Relaxed structures from a DFT study of these cases:
- N in place of one Ir atom 0.6 Å below the Si-terminated IrSi(011) surface; axes b < a < c
- N in place of one Ir atom 0.8 Å below the Si-terminated IrSi(011) surface; axes b < a < c
- N in place of one Ir atom 3.5 Å below the Si-terminated IrSi(011) surface; axes b < a < c

They can include metastable forms, forms that only their symmetry keeps from distorting, and reference structures, such as a clean host or a free molecule. Many lattices were held, and may come from another functional. Learned potentials proposed many of the starting structures, and made any amorphous part.

A slab (31 Ir, 1 N and 32 Si atoms), relaxed in rev-vdW-DF2 with the first 20 atoms held:
64
Lattice="9.0045 0 0 -2.1388 8.7468 0 0 0 24.1" pbc="T T F"
Si 1.628 0.965 5.5
Si 7.384 2.563 5.5
Si 5.061 5.339 5.5
Si 1.812 6.936 5.5
Ir 3.87 0.513 6.288
Ir 8.356 0.492 6.288
Ir 2.784 4.865 6.288
Ir 7.303 4.887 6.288
Ir 0.675 2.987 6.55
Ir 5.194 3.008 6.55
Ir -0.377 7.381 6.55
Ir 4.108 7.36 6.55
Si 6.166 0.937 7.338
Si 2.918 2.535 7.338
Si 0.594 5.311 7.338
Si 6.351 6.908 7.338
Si 2.835 0.018 8.418
Si 8.591 1.615 8.418
Si 6.268 4.391 8.418
Si 3.02 5.989 8.418
Ir -0.478 3.942 9.185
Ir 3.999 3.91 9.23
Ir -1.567 8.299 9.273
Ir 2.958 8.303 9.261
Ir 6.413 2.067 9.397
Ir 1.872 2.041 9.481
Ir 0.861 6.433 9.476
Ir 5.323 6.422 9.466
Si 4.128 1.568 10.214
Si -1.405 5.965 10.195
Si 7.374 0.026 10.286
Si 1.783 4.329 10.284
Si 7.53 3.426 11.302
Si 4.166 5.111 11.316
Si 0.791 0.716 11.381
Si 1.866 7.879 11.373
Ir 5.191 3.018 11.894
Ir 4.115 7.404 12.139
Ir 6.495 5.498 12.24
Ir -0.397 7.375 12.151
Ir 3.081 1.171 12.346
Ir 0.681 3.004 12.277
Ir 7.594 1.123 12.446
Ir 2.003 5.511 12.361
Si 6.394 7.754 13.145
Si 5.322 0.777 13.201
Si -0.303 5.038 13.184
Si 3.124 3.623 13.36
Si 5.829 3.854 14.013
Si 3.005 6.862 14.251
Si -0.111 8.534 14.294
Si -0.329 2.37 14.439
N 4.25 4.309 14.741
Ir 2.051 2.135 14.918
Ir 5.277 6.293 14.862
Ir 0.804 6.302 14.962
Ir 4.275 0.144 15.212
Ir 8.766 0.054 15.224
Ir 6.436 1.91 15.25
Ir 7.724 4.473 15.313
Si 4.21 2.709 15.687
Si 1.087 4.106 15.736
Si -1.391 6.798 15.821
Si 4.336 8.29 15.882

A slab (31 Ir, 1 N and 32 Si atoms), relaxed in rev-vdW-DF2 with the first 20 atoms held:
64
Lattice="9.0045 0 0 -2.1388 8.7468 0 0 0 24.1" pbc="T T F"
Si 1.628 0.965 5.5
Si 7.384 2.563 5.5
Si 5.061 5.339 5.5
Si 1.812 6.936 5.5
Ir 3.87 0.513 6.288
Ir 8.356 0.492 6.288
Ir 2.784 4.865 6.288
Ir 7.303 4.887 6.288
Ir 0.675 2.987 6.55
Ir 5.194 3.008 6.55
Ir -0.377 7.381 6.55
Ir 4.108 7.36 6.55
Si 6.166 0.937 7.338
Si 2.918 2.535 7.338
Si 0.594 5.311 7.338
Si 6.351 6.908 7.338
Si 2.835 0.018 8.418
Si 8.591 1.615 8.418
Si 6.268 4.391 8.418
Si 3.02 5.989 8.418
Ir -0.466 3.927 9.244
Ir 4.001 3.915 9.238
Ir 2.969 8.306 9.209
Ir -1.581 8.295 9.259
Ir 6.417 2.076 9.443
Ir 1.892 2.025 9.497
Ir 0.847 6.437 9.452
Ir 5.315 6.418 9.457
Si 4.18 1.59 10.187
Si -1.424 5.953 10.203
Si 7.352 0.001 10.287
Si 1.797 4.357 10.264
Si 4.195 5.101 11.323
Si 1.885 7.84 11.331
Si 0.721 0.713 11.358
Si 7.466 3.456 11.35
Ir 5.175 3.02 12.115
Ir -0.418 7.366 12.071
Ir 3.032 1.135 12.204
Ir 0.643 3.009 12.228
Ir 4.095 7.393 12.177
Ir 6.486 5.506 12.262
Ir 7.551 1.131 12.428
Ir 2 5.497 12.376
Si 3.007 3.449 13.059
Si 6.405 7.789 13.147
Si 5.247 0.697 13.188
Si -0.313 5.069 13.23
Si -0.094 8.457 14.209
Si 5.659 4.126 14.251
Si 3.145 6.61 14.343
Si -0.354 2.46 14.439
Ir 2.057 2.062 14.661
Ir 5.455 6.368 14.915
Ir 0.904 6.311 15.032
Ir 4.262 0.116 15.246
Ir 8.802 0.167 15.21
Ir 6.312 2.016 15.17
Ir 7.812 4.489 15.38
Si 4.377 8.374 15.766
Si 4.035 2.481 15.89
Si 1.32 4.159 15.851
Si -1.29 6.892 15.866
N 2.6 3.243 16.558

A slab (31 Ir, 1 N and 32 Si atoms), relaxed in rev-vdW-DF2 with the first 20 atoms held:
64
Lattice="9.0045 0 0 -2.1388 8.7468 0 0 0 24.1" pbc="T T F"
Si 1.628 0.965 5.5
Si 7.384 2.563 5.5
Si 5.061 5.339 5.5
Si 1.812 6.936 5.5
Ir 3.87 0.513 6.288
Ir 8.356 0.492 6.288
Ir 2.784 4.865 6.288
Ir 7.303 4.887 6.288
Ir 0.675 2.987 6.55
Ir 5.194 3.008 6.55
Ir -0.377 7.381 6.55
Ir 4.108 7.36 6.55
Si 6.166 0.937 7.338
Si 2.918 2.535 7.338
Si 0.594 5.311 7.338
Si 6.351 6.908 7.338
Si 2.835 0.018 8.418
Si 8.591 1.615 8.418
Si 6.268 4.391 8.418
Si 3.02 5.989 8.418
Ir -0.482 3.93 9.243
Ir -1.561 8.275 9.245
Ir 2.957 8.306 9.228
Ir 3.993 3.917 9.251
Ir 0.838 6.429 9.448
Ir 5.322 6.396 9.448
Ir 1.892 2.034 9.473
Ir 6.42 2.065 9.476
Si 4.157 1.594 10.226
Si -1.437 5.951 10.218
Si 5.239 8.712 10.223
Si 1.798 4.366 10.266
Si 0.741 0.72 11.333
Si 1.848 7.822 11.325
Si 7.449 3.478 11.359
Si 4.207 5.043 11.363
Ir 0.676 3.037 12.133
Ir -0.417 7.368 12.064
Ir 4.091 7.395 12.054
Ir 5.191 2.99 12.2
Ir 3.046 1.131 12.29
Ir 7.567 1.137 12.298
Ir 6.463 5.521 12.315
Ir 2.005 5.523 12.41
Si 5.263 0.614 13.169
Si 2.989 3.436 13.176
Si -0.28 5.09 13.169
Si 6.349 7.802 13.192
Si -0.119 8.5 14.147
Si -0.269 2.404 14.308
Si 5.664 4.112 14.323
Si 3.307 6.733 14.265
Ir 6.436 1.866 14.912
Ir 2.101 2.03 14.98
Ir 5.571 6.37 15.126
Ir 8.894 0.153 15.248
Ir 3.364 4.54 15.251
Ir -1.099 4.555 15.308
Ir 2.23 8.668 15.344
N 0.557 7.573 15.551
Si 4.321 2.387 15.803
Si 1.105 4.051 15.761
Si -0.993 6.845 15.852
Si 4.502 8.363 15.894

A slab (31 Ir, 1 N and 32 Si atoms), relaxed in rev-vdW-DF2 with the first 20 atoms held:
64
Lattice="9.0045 0 0 -2.1388 8.7468 0 0 0 24.1" pbc="T T F"
Si 1.628 0.965 5.5
Si 7.384 2.563 5.5
Si 5.061 5.339 5.5
Si 1.812 6.936 5.5
Ir 3.87 0.513 6.288
Ir 8.356 0.492 6.288
Ir 2.784 4.865 6.288
Ir 7.303 4.887 6.288
Ir 0.675 2.987 6.55
Ir 5.194 3.008 6.55
Ir -0.377 7.381 6.55
Ir 4.108 7.36 6.55
Si 6.166 0.937 7.338
Si 2.918 2.535 7.338
Si 0.594 5.311 7.338
Si 6.351 6.908 7.338
Si 2.835 0.018 8.418
Si 8.591 1.615 8.418
Si 6.268 4.391 8.418
Si 3.02 5.989 8.418
Ir -0.475 3.93 9.245
Ir -1.577 8.281 9.24
Ir 2.974 8.298 9.247
Ir 4 3.906 9.261
Ir 1.883 2.017 9.478
Ir 6.427 2.066 9.453
Ir 0.855 6.43 9.487
Ir 5.313 6.406 9.473
Si 4.17 1.597 10.172
Si 1.783 4.336 10.233
Si -1.426 5.977 10.197
Si 5.228 8.736 10.258
Si 0.696 0.729 11.342
Si 7.402 3.499 11.332
Si 4.125 5.15 11.324
Si 1.826 7.891 11.335
Ir 0.644 3.054 12.137
Ir 5.109 3.058 12.053
Ir -0.453 7.417 12.116
Ir 4.067 7.451 12.148
Ir 2.974 1.183 12.151
Ir 6.399 5.559 12.24
Ir 7.538 1.206 12.337
Ir 1.909 5.612 12.327
Si 2.909 3.476 13.036
Si -0.347 5.112 12.996
Si 5.216 0.778 13.073
Si 6.376 7.853 13.085
Si 5.251 4.281 14.195
Si 2.797 6.958 14.289
Si -0.391 2.733 14.447
Si -0.149 8.213 14.418
Ir 1.886 2.005 14.658
Ir 6.257 2.217 14.847
Ir 5.192 6.592 14.819
Ir 2.929 4.696 15.044
Ir 7.585 4.803 15.026
Ir 4.142 0.301 15.104
Ir 8.669 0.364 15.063
N -0.306 6.689 15.615
Si 3.959 2.657 15.728
Si 4.244 8.649 15.655
Si 0.761 5.236 15.806
Si 7.076 7.135 16.199

A slab (31 Ir, 1 N and 32 Si atoms), relaxed in rev-vdW-DF2 with the first 20 atoms held:
64
Lattice="9.0045 0 0 -2.1388 8.7468 0 0 0 24.1" pbc="T T F"
Si 1.628 0.965 5.5
Si 7.384 2.563 5.5
Si 5.061 5.339 5.5
Si 1.812 6.936 5.5
Ir 3.87 0.513 6.288
Ir 8.356 0.492 6.288
Ir 2.784 4.865 6.288
Ir 7.303 4.887 6.288
Ir 0.675 2.987 6.55
Ir 5.194 3.008 6.55
Ir -0.377 7.381 6.55
Ir 4.108 7.36 6.55
Si 6.166 0.937 7.338
Si 2.918 2.535 7.338
Si 0.594 5.311 7.338
Si 6.351 6.908 7.338
Si 2.835 0.018 8.418
Si 8.591 1.615 8.418
Si 6.268 4.391 8.418
Si 3.02 5.989 8.418
Ir -0.499 3.935 9.151
Ir -1.559 8.3 9.244
Ir 4.015 3.912 9.254
Ir 2.904 8.315 9.345
Ir 6.403 2.05 9.421
Ir 0.799 6.431 9.39
Ir 5.3 6.445 9.43
Ir 1.901 2.058 9.499
Si -1.453 5.953 10.212
Si 7.413 0.027 10.287
Si 1.804 4.382 10.331
Si 4.11 1.562 10.355
Si 7.739 3.43 11.315
Si 4.377 5.058 11.332
Si 1.915 7.428 11.343
Si 0.966 0.654 11.37
Ir 5.515 3.127 12.045
Ir -0.278 7.363 12.086
Ir 4.153 7.368 12.117
N 4.126 1.519 12.211
Ir 0.85 2.853 12.332
Ir 7.701 1.05 12.439
Ir 6.763 5.487 12.382
Ir 2.245 5.273 12.543
Si 3.127 2.81 13.074
Si 5.404 0.621 13.209
Si 6.493 7.712 13.247
Si -0.095 4.977 13.335
Si 0.17 8.233 14.246
Si 5.823 3.896 14.304
Si 3.385 6.635 14.337
Si -0.132 2.211 14.454
Ir 2.209 1.778 15.005
Ir 3.515 4.274 14.987
Ir 5.664 6.192 15.098
Ir 6.637 1.742 15.167
Ir 1.119 6.12 15.175
Ir -2.068 8.685 15.335
Ir 2.345 8.665 15.263
Ir -1.029 4.277 15.408
Si 4.434 2.279 15.837
Si 1.281 3.825 15.848
Si -1.073 6.636 15.889
Si 4.63 8.201 15.878

A slab (31 Ir, 1 N and 32 Si atoms), relaxed in rev-vdW-DF2 with the first 20 atoms held:
64
Lattice="9.0045 0 0 -2.1388 8.7468 0 0 0 24.1" pbc="T T F"
Si 1.628 0.965 5.5
Si 7.384 2.563 5.5
Si 5.061 5.339 5.5
Si 1.812 6.936 5.5
Ir 3.87 0.513 6.288
Ir 8.356 0.492 6.288
Ir 2.784 4.865 6.288
Ir 7.303 4.887 6.288
Ir 0.675 2.987 6.55
Ir 5.194 3.008 6.55
Ir -0.377 7.381 6.55
Ir 4.108 7.36 6.55
Si 6.166 0.937 7.338
Si 2.918 2.535 7.338
Si 0.594 5.311 7.338
Si 6.351 6.908 7.338
Si 2.835 0.018 8.418
Si 8.591 1.615 8.418
Si 6.268 4.391 8.418
Si 3.02 5.989 8.418
Ir 2.937 8.307 9.07
Ir -0.487 3.92 9.233
Ir -1.569 8.292 9.214
Ir 3.99 3.955 9.251
Ir 0.823 6.435 9.439
Ir 1.935 2.039 9.495
Ir 6.395 2.031 9.525
Ir 5.328 6.408 9.461
Si 1.822 4.375 10.33
Si -1.413 5.983 10.268
Si 5.203 8.668 10.272
Si 4.034 1.44 10.553
Si 2.274 7.462 11.165
Si 0.796 0.705 11.302
Si 7.546 3.439 11.354
Si 4.366 4.971 11.389
N 3.695 0.166 11.913
Ir 0.817 2.95 12.184
Ir 5.283 2.899 12.22
Ir -0.196 7.579 12.17
Ir 7.612 1.106 12.305
Ir 4.349 7.227 12.306
Ir 6.747 5.502 12.408
Ir 2.155 5.417 12.514
Si 5.155 0.573 13.042
Si 3.089 3.227 13.171
Si 6.581 7.86 13.177
Si -0.118 5.026 13.26
Si -0.231 2.405 14.319
Si 5.61 4.112 14.331
Si 3.189 6.772 14.399
Si 0.007 8.421 14.38
Ir 6.486 1.907 14.886
Ir 2.098 1.984 15.006
Ir 5.536 6.416 14.981
Ir 0.938 6.279 15.124
Ir 4.36 0.082 15.226
Ir 3.364 4.496 15.216
Ir 8.938 0.161 15.285
Ir 7.824 4.442 15.307
Si 4.349 2.428 15.802
Si 4.507 8.421 15.785
Si 1.084 3.98 15.851
Si -1.255 6.797 15.893
